Relaxed surfaces of KIrPtAsGe (Imm2)

Miller indices refer to the conventional cell with roughly a = 4.1 Å, b = 4.1 Å, c = 13.5 Å. A slab's termination, or an adsorbate's site, needn't be the most stable one. Unless it was free, the lattice is the bulk crystal's, which may come from another functional.

A (001) slab (4 As, 4 Ge, 4 Ir, 4 K and 4 Pt atoms), relaxed in r2SCAN with the first 6 atoms held:
20
Lattice="5.6774 0 0 0.0296 5.6774 0 0 0 29.2404" pbc="T T F"
As 0 0 12.663
As 2.854 2.839 12.663
K 2.839 0 14.62
K 0.015 2.839 14.62
Ge 0 0 16.616
Ge 2.854 2.839 16.616
K 0 0 8.14
Ge 2.839 0 9.768
Ge 0.015 2.839 9.768
Pt 1.428 1.421 11.241
Pt 4.279 4.257 11.241
Ir 4.265 1.419 11.256
Ir 1.442 4.258 11.256
Ir 1.426 1.419 18.084
Pt 4.268 1.417 18.074
Pt 1.439 4.26 18.074
Ir 4.281 4.259 18.084
As 2.839 0 19.507
As 0.015 2.839 19.507
K 2.854 2.839 21.09

A (001) slab (2 As, 2 Ge, 2 Ir, 2 K and 2 Pt atoms), relaxed in r2SCAN with the first 4 atoms held:
10
Lattice="4.0041 0 0 0 4.025 0 0 0 27.2831" pbc="T T F"
Ir 2.002 0 11.249
Pt 0 2.013 11.233
As 0 0 12.663
K 2.002 2.013 14.62
K 0 0 8.081
Ge 2.002 2.013 9.765
Ge 0 0 16.641
Pt 2.002 0 18.092
Ir 0 2.013 18.099
As 2.002 2.013 19.518
